Relaxed structures from a DFT study of Bi on Ga's site in free-standing monolayer GaSe

They can include metastable forms and reference structures, such as a clean host or a free molecule. Learned potentials proposed many of the starting structures, and made any amorphous part.

A slab (BiGa71Se72), relaxed in HSE06:
144
Lattice="22.6561 0 0 -11.328 19.6207 0 0 0 21" pbc="T T F"
Se 7.542 2.185 7.99
Se 11.329 2.184 7.973
Se 15.116 2.185 7.994
Se -1.886 5.438 8.035
Se 1.885 5.44 8.03
Se 5.662 5.44 7.99
Se 13.217 5.45 7.972
Se 16.994 5.438 7.994
Se 9.44 5.45 7.97
Se -3.774 8.72 7.968
Se -0.001 8.711 7.995
Se 3.774 8.721 7.965
Se 7.554 8.719 7.971
Se 11.328 8.72 7.969
Se 15.102 8.718 7.973
Se -5.663 11.992 7.965
Se -1.889 11.99 7.976
Se 1.888 11.991 7.976
Se 5.662 11.992 7.964
Se 9.449 11.997 7.988
Se 13.207 11.997 7.989
Se -7.561 15.269 8.025
Se -3.784 15.266 7.992
Se 0 15.262 7.976
Se 3.784 15.266 7.994
Se 7.56 15.269 8.029
Se -5.675 18.535 8.026
Se -1.888 18.53 7.966
Se 1.889 18.53 7.968
Se 5.676 18.536 8.033
Se 3.756 2.17 8.073
Se 18.9 2.169 8.081
Se 11.327 15.282 8.072
Se 0 2.15 8.163
Se -9.467 18.547 8.16
Se 9.467 18.547 8.158
Ga 7.568 0.005 9.139
Ga 11.328 0.001 9.119
Ga 15.087 0.005 9.144
Ga 9.441 3.274 9.129
Ga 13.216 3.274 9.131
Ga 7.555 6.539 9.128
Ga 11.328 6.54 9.123
Ga 15.101 6.539 9.131
Ga 3.788 6.553 9.14
Ga 18.867 6.553 9.144
Ga -5.665 9.811 9.118
Ga -1.893 9.811 9.132
Ga 1.892 9.811 9.131
Ga 5.664 9.811 9.117
Ga 9.443 9.809 9.127
Ga 13.213 9.808 9.128
Ga -3.779 13.077 9.13
Ga 0 13.081 9.127
Ga 3.778 13.077 9.13
Ga 7.547 13.064 9.139
Ga 15.108 13.064 9.138
Ga -1.886 16.355 9.13
Ga 1.886 16.355 9.132
Ga -1.893 3.289 9.244
Ga 1.895 3.291 9.237
Ga 5.667 3.273 9.172
Ga 16.989 3.273 9.178
Ga 0 6.544 9.175
Ga 11.328 13.076 9.171
Ga -9.427 16.334 9.233
Ga -5.662 16.35 9.169
Ga 5.661 16.349 9.174
Ga 9.426 16.336 9.235
Ga -7.531 19.618 9.234
Ga 7.534 19.616 9.24
Ga 0 -0.001 9.404
Ga 7.615 0.005 11.592
Ga 11.327 0.001 11.575
Ga 15.04 0.004 11.596
Ga 5.675 3.278 11.629
Ga 9.445 3.278 11.585
Ga 13.212 3.278 11.588
Ga 16.982 3.276 11.636
Ga 7.561 6.541 11.584
Ga 11.328 6.54 11.579
Ga 15.096 6.541 11.587
Ga -0.001 6.573 11.633
Ga 3.812 6.596 11.593
Ga 18.844 6.595 11.597
Ga -5.665 9.811 11.574
Ga -1.895 9.821 11.589
Ga 1.894 9.821 11.588
Ga 5.664 9.81 11.573
Ga 9.444 9.803 11.584
Ga 13.212 9.803 11.584
Ga 7.523 13.023 11.591
Ga 15.132 13.025 11.591
Ga -3.772 13.072 11.587
Ga -0.001 13.081 11.582
Ga 3.77 13.071 11.587
Ga 11.327 13.068 11.628
Ga -5.637 16.335 11.626
Ga 5.636 16.335 11.631
Ga -1.878 16.352 11.587
Ga 1.877 16.352 11.589
Ga -1.923 3.378 11.694
Ga 1.926 3.381 11.687
Ga -9.369 16.264 11.683
Ga 9.365 16.263 11.684
Ga -7.441 19.602 11.683
Ga 7.442 19.599 11.69
Bi -0.002 0.003 12.295
Se 11.327 2.181 12.733
Se 9.446 5.455 12.739
Se 13.209 5.455 12.741
Se 7.552 8.721 12.731
Se 11.328 8.713 12.738
Se 15.103 8.721 12.733
Se -5.643 11.962 12.75
Se -1.883 11.995 12.741
Se 1.882 11.995 12.74
Se 5.641 11.96 12.749
Se -0.001 15.255 12.741
Se 3.793 2.191 12.81
Se 7.575 2.183 12.756
Se 15.08 2.183 12.76
Se 18.864 2.189 12.817
Se 5.678 5.471 12.756
Se 16.978 5.47 12.76
Se -1.944 5.57 12.792
Se 1.945 5.57 12.787
Se -3.792 8.757 12.752
Se 0 8.759 12.755
Se 3.791 8.757 12.75
Se 9.43 11.968 12.754
Se 13.225 11.969 12.754
Se -7.48 15.157 12.784
Se -3.746 15.243 12.752
Se 3.744 15.242 12.754
Se 7.478 15.152 12.786
Se 11.327 15.24 12.81
Se -5.538 18.52 12.785
Se -1.853 18.527 12.75
Se 1.85 18.526 12.752
Se 5.535 18.521 12.789
Se 0.005 2.7 13.036
Se -8.998 18.275 13.025
Se 8.994 18.268 13.03

A slab (BiGa71Se72, charge -1, net moment 1 μB), relaxed in r2SCAN+rVV10:
144
Lattice="22.5035 0 0 -11.2517 19.4886 0 0 0 21" pbc="T T F"
Se -9.205 18.32 7.623
Se 0.013 2.32 7.69
Se 3.76 2.184 7.893
Se 7.532 2.175 7.884
Se 11.284 2.168 7.939
Se 5.648 5.437 7.885
Se 9.401 5.428 7.921
Se 1.896 5.456 7.909
Se -0.001 8.671 7.928
Se 3.763 8.691 7.911
Se 7.519 8.688 7.937
Se -5.628 11.905 7.947
Se -1.872 11.907 7.94
Se 1.886 11.922 7.949
Se -7.505 15.146 7.946
Se -3.734 15.147 7.918
Se 0.019 15.159 7.947
Se -5.561 18.398 7.882
Se -1.837 18.403 7.909
Se 15.036 2.162 7.981
Se -1.88 5.395 7.98
Se 13.147 5.415 7.956
Se 16.891 5.39 7.977
Se -3.75 8.653 7.951
Se 11.262 8.677 7.953
Se 15.006 8.662 7.965
Se 5.637 11.938 7.954
Se 9.387 11.94 7.976
Se 13.113 11.931 7.97
Se 3.777 15.174 7.996
Se 1.908 18.402 7.954
Se 9.4 18.43 8.039
Se 18.777 2.101 8.113
Se 7.536 15.204 8.098
Se 11.198 15.214 8.099
Se 5.692 18.418 8.125
Ga 0.291 0.122 8.758
Ga 1.846 3.261 9.032
Ga 5.648 3.263 9.034
Ga -7.495 19.459 8.973
Ga 7.537 0.01 9.051
Ga -1.792 3.207 9.142
Ga 13.154 3.247 9.118
Ga 9.393 3.255 9.07
Ga -3.745 6.491 9.129
Ga 0.01 6.502 9.089
Ga 3.775 6.52 9.059
Ga 7.514 6.508 9.07
Ga 11.267 6.505 9.101
Ga 15.02 6.491 9.124
Ga -5.616 9.744 9.113
Ga -1.872 9.741 9.101
Ga 1.881 9.745 9.087
Ga 5.631 9.763 9.09
Ga 9.387 9.768 9.114
Ga 13.132 9.761 9.119
Ga -7.499 12.997 9.116
Ga -3.749 12.992 9.095
Ga 0.002 12.992 9.101
Ga 3.759 12.999 9.127
Ga -5.614 16.24 9.063
Ga -1.868 16.243 9.082
Ga 1.886 16.245 9.128
Ga -9.363 16.329 9.091
Ga 0.023 19.485 9.091
Ga 15.006 0.006 9.163
Ga 16.894 3.24 9.182
Ga 7.506 13.001 9.156
Ga 11.251 13.013 9.17
Ga 5.63 16.234 9.231
Ga 9.384 16.345 9.35
Ga 7.595 19.453 9.357
Bi 10.978 19.13 11.319
Ga -7.518 19.486 11.416
Ga 7.506 0.011 11.478
Ga 1.809 3.219 11.479
Ga 13.141 3.249 11.55
Ga 5.638 3.262 11.459
Ga 9.38 3.253 11.502
Ga 0.01 6.491 11.519
Ga 3.758 6.499 11.485
Ga 7.506 6.499 11.502
Ga 11.26 6.502 11.531
Ga -5.618 9.747 11.544
Ga -1.876 9.738 11.533
Ga 1.871 9.731 11.52
Ga 5.61 9.728 11.52
Ga 9.383 9.757 11.546
Ga -7.504 12.999 11.545
Ga -3.757 12.995 11.527
Ga -0.012 12.986 11.531
Ga -5.626 16.246 11.493
Ga -1.889 16.244 11.514
Ga -9.375 16.321 11.537
Ga -0.023 19.484 11.522
Ga -1.773 3.198 11.594
Ga 16.896 3.229 11.608
Ga -3.745 6.492 11.556
Ga 15.017 6.491 11.556
Ga 13.131 9.758 11.552
Ga 7.461 12.945 11.579
Ga 3.735 12.976 11.561
Ga 11.243 13.015 11.596
Ga 1.853 16.236 11.561
Ga 3.679 19.484 11.584
Ga 5.587 16.209 11.659
Ga 9.278 16.322 11.817
Ga 7.51 19.369 11.832
Se 3.76 2.167 12.561
Se 7.498 2.174 12.642
Se 1.906 5.41 12.627
Se 5.633 5.411 12.646
Se -5.628 18.43 12.606
Se 11.24 2.168 12.675
Se 14.986 2.169 12.746
Se -1.862 5.42 12.681
Se 9.376 5.414 12.668
Se 13.125 5.419 12.701
Se 16.884 5.421 12.734
Se 3.745 8.642 12.674
Se -3.747 8.667 12.704
Se 0.001 8.656 12.684
Se 7.498 8.654 12.674
Se 11.255 8.66 12.699
Se 15.008 8.666 12.702
Se -5.622 11.914 12.698
Se -1.886 11.906 12.687
Se 1.85 11.887 12.692
Se 5.585 11.851 12.721
Se 9.371 11.897 12.737
Se 13.136 11.913 12.725
Se -0.035 15.15 12.691
Se -7.487 15.171 12.668
Se -3.76 15.166 12.672
Se 11.287 15.187 12.732
Se -9.266 18.446 12.749
Se -1.903 18.411 12.669
Se 1.799 18.399 12.727
Se 18.79 2.179 12.752
Se 0.07 2.261 12.832
Se 7.405 15.024 12.804
Se 3.681 15.119 12.755
Se 5.463 18.388 12.792
Se 8.877 18.126 13.377

A slab (BiGa71Se72, charge -2), relaxed in r2SCAN+rVV10:
144
Lattice="22.5035 0 0 -11.2517 19.4886 0 0 0 21" pbc="T T F"
Se -9.175 18.264 7.562
Se 9.282 18.324 7.766
Se -5.607 11.881 7.942
Se 5.613 11.903 7.937
Se 9.37 11.886 7.919
Se 13.132 11.883 7.923
Se -7.463 15.102 7.916
Se -3.729 15.149 7.941
Se -5.605 18.411 7.949
Se -0.015 2.183 8.012
Se 7.485 2.163 7.977
Se 11.266 2.16 7.991
Se 15.046 2.161 8.019
Se 1.856 5.411 8.045
Se 5.607 5.394 7.979
Se 9.376 5.397 7.968
Se 13.144 5.393 7.987
Se 16.905 5.375 8.022
Se -3.733 8.639 7.981
Se -0.006 8.645 8.01
Se 7.492 8.642 7.954
Se 11.256 8.635 7.951
Se 15.019 8.631 7.975
Se 3.74 8.659 7.963
Se -1.867 11.9 7.973
Se 1.875 11.909 7.975
Se 7.5 15.143 8.007
Se 0.013 15.163 7.973
Se 3.759 15.167 7.976
Se 11.22 15.152 7.973
Se -1.862 18.411 7.971
Se 1.903 18.41 7.987
Se 3.674 2.18 8.091
Se 5.683 18.427 8.082
Se 18.833 2.15 8.197
Se -1.857 5.353 8.161
Ga 11.387 19.218 8.733
Ga -9.345 16.271 9
Ga 9.366 3.232 9.132
Ga 7.484 6.475 9.121
Ga 11.255 6.476 9.123
Ga -5.607 9.73 9.123
Ga 1.875 9.739 9.14
Ga 5.615 9.744 9.107
Ga 9.373 9.734 9.096
Ga 13.132 9.73 9.103
Ga -3.749 12.99 9.11
Ga 0.003 12.995 9.128
Ga 3.758 12.997 9.122
Ga 7.498 12.963 9.108
Ga 11.248 12.97 9.084
Ga 15.011 12.962 9.089
Ga -5.617 16.242 9.084
Ga -1.873 16.242 9.119
Ga 1.89 16.243 9.14
Ga -7.602 19.427 9.087
Ga -3.758 19.48 9.132
Ga 0.015 19.476 9.14
Ga 5.601 3.233 9.164
Ga 13.153 3.229 9.155
Ga 16.908 3.228 9.239
Ga -3.747 6.494 9.196
Ga 0.023 6.498 9.238
Ga 3.734 6.495 9.151
Ga 15.027 6.468 9.151
Ga -1.873 9.738 9.151
Ga 5.634 16.235 9.173
Ga 9.366 16.305 9.165
Ga 3.774 19.486 9.184
Ga 1.793 3.225 9.332
Ga 7.648 19.425 9.276
Ga -1.776 3.177 9.407
Bi 0.267 0.523 11.224
Ga -9.405 16.293 11.448
Ga 9.374 9.74 11.528
Ga 13.126 9.741 11.534
Ga 5.623 9.762 11.536
Ga -3.763 13.01 11.541
Ga 7.487 12.97 11.53
Ga 11.237 12.978 11.508
Ga 14.988 12.996 11.515
Ga -5.639 16.263 11.515
Ga -7.678 19.467 11.52
Ga 5.597 3.239 11.59
Ga 9.364 3.233 11.564
Ga 13.148 3.231 11.588
Ga 3.743 6.537 11.577
Ga 7.487 6.481 11.552
Ga 11.252 6.482 11.553
Ga 15.018 6.479 11.583
Ga -3.77 6.557 11.616
Ga -5.63 9.771 11.554
Ga -1.881 9.764 11.584
Ga 1.879 9.76 11.574
Ga -0.005 13.006 11.558
Ga 3.756 13.002 11.556
Ga -1.89 16.248 11.552
Ga 1.879 16.243 11.573
Ga 5.634 16.236 11.601
Ga 9.352 16.376 11.63
Ga -3.786 19.481 11.561
Ga -0.006 19.475 11.57
Ga 3.755 19.476 11.608
Ga 16.92 3.225 11.664
Ga 0.032 6.525 11.671
Ga 7.687 19.384 11.738
Ga 1.734 3.193 11.786
Ga -1.74 3.266 11.884
Se 11.266 15.142 12.608
Se -7.531 15.167 12.624
Se 3.753 2.12 12.726
Se 7.5 2.158 12.729
Se 11.248 2.159 12.721
Se 5.626 5.422 12.727
Se 9.375 5.409 12.71
Se 13.121 5.412 12.727
Se 3.776 8.712 12.724
Se 7.501 8.66 12.686
Se 11.25 8.656 12.691
Se 14.997 8.669 12.703
Se -5.646 11.938 12.698
Se -1.89 11.944 12.714
Se 1.874 11.935 12.713
Se 5.623 11.903 12.71
Se 9.376 11.892 12.687
Se 13.119 11.905 12.679
Se 3.737 15.148 12.736
Se 7.5 15.09 12.687
Se -3.771 15.168 12.694
Se -0.014 15.168 12.714
Se -5.661 18.402 12.672
Se -1.893 18.405 12.715
Se 1.853 18.398 12.744
Se 5.602 18.395 12.741
Se 18.773 2.132 12.816
Se 14.996 2.156 12.78
Se 16.874 5.428 12.781
Se 1.945 5.538 12.807
Se -1.926 5.566 12.806
Se -3.78 8.735 12.755
Se 0.001 8.734 12.763
Se -9.431 18.321 12.764
Se 9.199 18.202 13.127
Se 0.01 2.761 13.438

A slab (BiGa71Se72, charge -2), relaxed in r2SCAN+rVV10:
144
Lattice="22.5035 0 0 -11.2517 19.4886 0 0 0 21" pbc="T T F"
Se -9.152 18.301 7.563
Se 0.024 2.291 7.766
Se 7.527 2.175 7.926
Se 5.644 5.431 7.923
Se 3.751 8.677 7.942
Se -3.732 15.144 7.945
Se -5.558 18.401 7.92
Se -1.84 18.404 7.946
Se 3.74 2.195 7.977
Se 11.287 2.166 7.979
Se 15.05 2.16 8.028
Se 1.888 5.422 8.011
Se 9.402 5.423 7.955
Se 13.154 5.409 7.992
Se 16.903 5.378 8.024
Se -3.74 8.636 7.991
Se -0.003 8.65 7.98
Se 7.515 8.68 7.96
Se 11.266 8.671 7.974
Se 15.015 8.652 7.996
Se -5.623 11.896 7.975
Se -1.873 11.896 7.977
Se 1.877 11.911 7.98
Se 5.625 11.921 7.969
Se 9.385 11.937 7.985
Se 13.121 11.926 7.983
Se -7.495 15.137 7.952
Se 0.014 15.156 7.977
Se 3.764 15.171 8.016
Se 1.904 18.402 7.986
Se 9.355 18.412 8.018
Se -1.865 5.354 8.087
Se 7.497 15.177 8.055
Se 11.202 15.218 8.099
Se 18.806 2.104 8.201
Se 5.687 18.42 8.163
Ga 0.306 0.022 8.737
Ga -7.514 19.444 9.002
Ga 7.532 0.007 9.092
Ga 5.643 3.262 9.087
Ga 9.391 3.251 9.107
Ga 3.775 6.514 9.112
Ga 7.509 6.504 9.101
Ga 11.271 6.503 9.128
Ga -5.607 9.737 9.144
Ga -1.87 9.731 9.144
Ga 1.876 9.735 9.127
Ga 5.621 9.754 9.112
Ga 9.387 9.771 9.127
Ga 13.136 9.762 9.138
Ga -7.497 13.004 9.136
Ga -3.75 12.99 9.123
Ga 0 12.989 9.132
Ga 3.756 12.996 9.146
Ga -5.623 16.232 9.088
Ga -1.872 16.24 9.113
Ga -9.372 16.361 9.093
Ga 0.022 19.479 9.128
Ga 1.813 3.225 9.168
Ga 13.164 3.241 9.155
Ga 16.911 3.232 9.243
Ga -3.737 6.478 9.189
Ga 0.01 6.492 9.177
Ga 15.032 6.483 9.16
Ga 7.496 13.007 9.157
Ga 11.253 13.022 9.172
Ga 1.883 16.242 9.156
Ga 5.637 16.221 9.243
Ga 3.757 19.486 9.201
Ga -1.745 3.152 9.278
Ga 9.36 16.328 9.341
Ga 7.611 19.438 9.41
Bi 10.939 18.99 11.231
Ga 7.492 0.01 11.518
Ga 5.631 3.268 11.511
Ga 9.378 3.25 11.538
Ga 3.764 6.518 11.534
Ga 7.504 6.5 11.533
Ga 5.609 9.738 11.541
Ga -5.651 16.241 11.519
Ga -1.896 16.243 11.545
Ga -9.445 16.406 11.526
Ga -7.56 19.486 11.45
Ga 1.744 3.2 11.632
Ga 13.15 3.243 11.588
Ga -3.737 6.498 11.612
Ga 0.008 6.491 11.605
Ga 11.264 6.502 11.558
Ga 15.028 6.487 11.592
Ga -1.875 9.74 11.578
Ga 1.87 9.734 11.561
Ga -5.616 9.756 11.575
Ga 9.383 9.765 11.558
Ga 13.135 9.762 11.569
Ga -7.511 13.027 11.566
Ga -3.763 13.001 11.556
Ga -0.014 12.989 11.562
Ga 3.739 12.981 11.58
Ga 7.462 12.976 11.584
Ga 11.246 13.022 11.598
Ga 1.855 16.235 11.588
Ga -0.025 19.479 11.558
Ga 3.688 19.475 11.621
Ga -1.69 3.141 11.74
Ga 16.919 3.222 11.668
Ga 5.615 16.199 11.676
Ga 9.347 16.381 11.794
Ga 7.551 19.362 11.887
Se 3.771 2.161 12.61
Se -5.648 18.427 12.626
Se 7.501 2.174 12.684
Se 11.243 2.166 12.708
Se -1.878 5.439 12.745
Se 1.934 5.446 12.69
Se 5.642 5.422 12.692
Se 9.38 5.417 12.695
Se 13.126 5.42 12.732
Se -3.755 8.685 12.748
Se 0.002 8.678 12.74
Se 3.756 8.666 12.714
Se 7.503 8.662 12.691
Se 11.256 8.665 12.715
Se 15.007 8.668 12.726
Se -5.633 11.925 12.719
Se -1.89 11.917 12.718
Se 1.853 11.898 12.718
Se 5.595 11.861 12.731
Se 9.37 11.904 12.735
Se 13.134 11.914 12.734
Se -7.514 15.189 12.678
Se -3.769 15.17 12.697
Se -0.036 15.153 12.718
Se 11.293 15.179 12.733
Se -1.909 18.409 12.702
Se 14.988 2.162 12.786
Se 18.794 2.165 12.819
Se 16.883 5.423 12.784
Se 7.424 15.032 12.815
Se 3.688 15.121 12.769
Se 1.798 18.394 12.759
Se 5.469 18.374 12.812
Se -9.324 18.495 12.774
Se 0.086 2.42 13.13
Se 8.871 18.102 13.437

A slab (BiGa71Se72, charge +2), relaxed in HSE06:
144
Lattice="22.6561 0 0 -11.328 19.6207 0 0 0 21" pbc="T T F"
Se 3.807 2.198 8.113
Se 7.566 2.185 8.138
Se 11.328 2.182 8.139
Se 15.09 2.185 8.138
Se 18.849 2.198 8.112
Se 0 2.326 8.07
Se -1.897 5.465 8.142
Se 1.897 5.465 8.142
Se 5.675 5.46 8.138
Se 9.444 5.453 8.139
Se 13.212 5.453 8.139
Se 16.981 5.46 8.138
Se -3.779 8.726 8.138
Se 0 8.722 8.139
Se 3.779 8.726 8.138
Se 7.553 8.72 8.139
Se 11.328 8.716 8.139
Se 15.103 8.72 8.139
Se -5.661 11.986 8.138
Se -1.888 11.991 8.14
Se 1.888 11.991 8.14
Se 5.661 11.986 8.138
Se 9.437 11.977 8.138
Se 13.219 11.977 8.138
Se -7.544 15.246 8.142
Se 7.544 15.246 8.142
Se 11.328 15.226 8.112
Se -3.775 15.26 8.139
Se 0 15.261 8.14
Se 3.775 15.26 8.139
Se -9.314 18.458 8.071
Se -5.647 18.532 8.142
Se -1.882 18.531 8.138
Se 1.882 18.531 8.138
Se 5.647 18.532 8.142
Se 9.314 18.458 8.07
Ga 0 0 8.369
Ga 7.584 0.012 9.298
Ga 11.328 0.007 9.299
Ga 15.072 0.012 9.298
Ga 3.86 0.059 9.29
Ga 18.796 0.059 9.29
Ga 1.981 3.314 9.29
Ga 5.712 3.298 9.296
Ga 9.455 3.282 9.3
Ga 13.201 3.282 9.3
Ga 16.944 3.298 9.295
Ga 20.676 3.314 9.29
Ga 7.569 6.548 9.3
Ga 11.328 6.541 9.3
Ga 15.087 6.548 9.3
Ga 0 6.56 9.298
Ga 3.802 6.563 9.298
Ga 18.854 6.563 9.298
Ga -1.891 9.816 9.297
Ga 1.891 9.816 9.297
Ga 5.669 9.808 9.299
Ga 9.442 9.792 9.3
Ga 13.214 9.792 9.3
Ga 16.987 9.808 9.299
Ga 7.546 13.047 9.298
Ga 11.328 13.026 9.296
Ga 15.11 13.047 9.298
Ga -3.773 13.076 9.297
Ga 0 13.081 9.298
Ga 3.773 13.076 9.297
Ga 9.449 16.249 9.29
Ga 13.207 16.249 9.29
Ga -5.647 16.341 9.298
Ga 5.647 16.341 9.298
Ga -1.882 16.351 9.297
Ga 1.882 16.351 9.297
Bi 0 0.001 11.548
Ga 3.863 0.034 11.75
Ga 7.586 0.013 11.755
Ga 11.328 0.007 11.757
Ga 15.07 0.013 11.755
Ga 18.793 0.034 11.75
Ga 1.96 3.329 11.75
Ga 5.702 3.292 11.757
Ga 9.453 3.281 11.758
Ga 13.203 3.281 11.758
Ga 16.954 3.292 11.756
Ga 20.696 3.329 11.75
Ga 7.568 6.547 11.758
Ga 11.328 6.541 11.759
Ga 15.088 6.547 11.758
Ga 0 6.564 11.751
Ga 3.804 6.564 11.755
Ga 18.852 6.564 11.755
Ga -1.891 9.816 11.755
Ga 1.891 9.816 11.755
Ga 5.67 9.807 11.757
Ga 9.443 9.794 11.758
Ga 13.213 9.794 11.758
Ga 16.986 9.807 11.757
Ga 7.546 13.045 11.755
Ga 11.328 13.037 11.756
Ga 15.11 13.045 11.755
Ga -3.773 13.075 11.755
Ga 0 13.081 11.755
Ga 3.773 13.075 11.755
Ga -5.643 16.339 11.751
Ga 5.643 16.339 11.751
Ga 9.425 16.259 11.75
Ga 13.231 16.259 11.75
Ga -1.882 16.351 11.755
Ga 1.882 16.351 11.755
Se 3.79 2.189 12.917
Se 7.56 2.185 12.916
Se 11.328 2.182 12.918
Se 15.096 2.185 12.916
Se 18.866 2.189 12.917
Se 0 2.267 12.93
Se -1.894 5.466 12.909
Se 1.894 5.466 12.909
Se 5.672 5.456 12.916
Se 9.443 5.452 12.919
Se 13.213 5.452 12.919
Se 16.984 5.456 12.916
Se -3.778 8.725 12.916
Se 0 8.723 12.913
Se 3.778 8.725 12.916
Se 7.553 8.72 12.917
Se 11.328 8.717 12.919
Se 15.103 8.72 12.917
Se -5.661 11.987 12.916
Se -1.888 11.991 12.912
Se 1.888 11.991 12.912
Se 5.661 11.987 12.916
Se 9.439 11.981 12.916
Se 13.217 11.981 12.916
Se -7.542 15.248 12.909
Se 7.541 15.248 12.909
Se 11.328 15.245 12.917
Se -3.774 15.26 12.913
Se 0 15.261 12.912
Se 3.774 15.26 12.913
Se -9.365 18.488 12.93
Se -5.647 18.529 12.909
Se -1.883 18.53 12.917
Se 1.883 18.53 12.916
Se 5.647 18.529 12.909
Se 9.365 18.488 12.93

A slab (BiGa71Se72, charge +1, net moment 1 μB), relaxed in HSE06:
144
Lattice="22.6561 0 0 -11.328 19.6207 0 0 0 21" pbc="T T F"
Se 7.557 2.184 8.038
Se 11.332 2.182 8.037
Se 15.106 2.183 8.046
Se 0.002 2.257 8.025
Se 16.99 5.447 8.046
Se 5.67 5.451 8.037
Se 9.445 5.451 8.034
Se 13.217 5.45 8.038
Se -3.776 8.722 8.035
Se 0 8.72 8.042
Se 3.778 8.725 8.029
Se 7.556 8.72 8.035
Se 11.33 8.718 8.035
Se 15.104 8.717 8.039
Se -5.661 11.987 8.033
Se -1.888 11.99 8.037
Se 1.888 11.991 8.037
Se 5.662 11.988 8.03
Se 9.443 11.986 8.04
Se 13.215 11.986 8.041
Se -3.775 15.26 8.039
Se 0.001 15.261 8.037
Se 3.777 15.261 8.043
Se -9.366 18.489 8.009
Se -1.882 18.53 8.032
Se 1.887 18.53 8.034
Se 9.378 18.494 8.033
Se 3.781 2.185 8.065
Se 18.881 2.178 8.084
Se -1.892 5.454 8.065
Se 1.894 5.459 8.057
Se -7.548 15.251 8.055
Se 7.549 15.254 8.062
Se 11.325 15.257 8.072
Se -5.652 18.531 8.053
Se 5.66 18.532 8.068
Ga -11.313 19.618 8.886
Ga 3.814 0.011 9.207
Ga 7.577 0.008 9.193
Ga 11.33 0.003 9.19
Ga 15.082 0.007 9.201
Ga 18.849 0.007 9.232
Ga 1.917 3.298 9.215
Ga 5.69 3.285 9.202
Ga 9.449 3.277 9.192
Ga 13.213 3.276 9.196
Ga 16.972 3.282 9.215
Ga 20.747 3.294 9.227
Ga 7.563 6.543 9.191
Ga 11.33 6.54 9.192
Ga 15.098 6.541 9.197
Ga 0.002 6.555 9.206
Ga 3.797 6.558 9.193
Ga 18.863 6.556 9.2
Ga -1.891 9.813 9.193
Ga 1.892 9.813 9.191
Ga 5.668 9.809 9.187
Ga 9.444 9.801 9.192
Ga 13.215 9.801 9.194
Ga 16.99 9.808 9.191
Ga -3.775 13.076 9.192
Ga 0 13.08 9.191
Ga 3.776 13.076 9.192
Ga 7.547 13.055 9.195
Ga 11.328 13.053 9.206
Ga 15.109 13.056 9.196
Ga -5.651 16.344 9.201
Ga 5.652 16.342 9.21
Ga 9.43 16.314 9.224
Ga 13.226 16.315 9.21
Ga -1.884 16.352 9.191
Ga 1.885 16.352 9.194
Ga 7.594 0.01 11.649
Ga 11.326 0.004 11.647
Ga 9.45 3.279 11.649
Ga 7.565 6.543 11.648
Ga 11.33 6.54 11.649
Ga 3.809 6.577 11.648
Ga 1.893 9.817 11.648
Ga 5.668 9.808 11.644
Ga 9.444 9.799 11.65
Ga 16.989 9.81 11.648
Ga -3.773 13.075 11.649
Ga -0.001 13.081 11.647
Ga 3.771 13.072 11.649
Ga -1.882 16.351 11.648
Ga 3.863 0.01 11.665
Ga 15.056 0.008 11.656
Ga -1.929 3.347 11.687
Ga 5.693 3.287 11.66
Ga 13.21 3.278 11.654
Ga 16.97 3.283 11.672
Ga 1.94 3.351 11.674
Ga 15.095 6.542 11.654
Ga 0.002 6.57 11.661
Ga 18.851 6.575 11.656
Ga -1.892 9.818 11.65
Ga 13.214 9.799 11.651
Ga 7.535 13.033 11.65
Ga 11.328 13.049 11.664
Ga 15.116 13.041 11.651
Ga -5.642 16.338 11.655
Ga 5.637 16.333 11.664
Ga 9.391 16.267 11.684
Ga 13.252 16.273 11.669
Ga 1.878 16.35 11.651
Ga 7.462 19.615 11.693
Bi 22.633 0.006 11.814
Se 3.791 2.188 12.816
Se 7.566 2.184 12.811
Se 11.328 2.181 12.805
Se 15.092 2.182 12.819
Se 18.875 2.184 12.829
Se -1.91 5.508 12.822
Se 1.917 5.509 12.816
Se 5.675 5.461 12.811
Se 9.445 5.453 12.807
Se 13.213 5.452 12.81
Se 16.985 5.46 12.819
Se -3.782 8.739 12.814
Se 0.001 8.739 12.811
Se 3.784 8.737 12.81
Se 7.553 8.72 12.802
Se 11.329 8.715 12.808
Se 15.104 8.72 12.806
Se -5.655 11.98 12.812
Se -1.887 11.993 12.805
Se 1.885 11.991 12.804
Se 5.651 11.973 12.811
Se 9.436 11.976 12.814
Se 13.22 11.978 12.814
Se -7.521 15.219 12.814
Se 3.758 15.249 12.813
Se 7.511 15.203 12.821
Se 11.329 15.247 12.82
Se -3.765 15.254 12.808
Se -0.003 15.258 12.805
Se -5.611 18.527 12.812
Se -1.875 18.529 12.81
Se 1.866 18.527 12.814
Se 5.596 18.52 12.824
Se -9.214 18.405 12.949
Se 0.014 2.47 12.976
Se 9.181 18.37 12.991
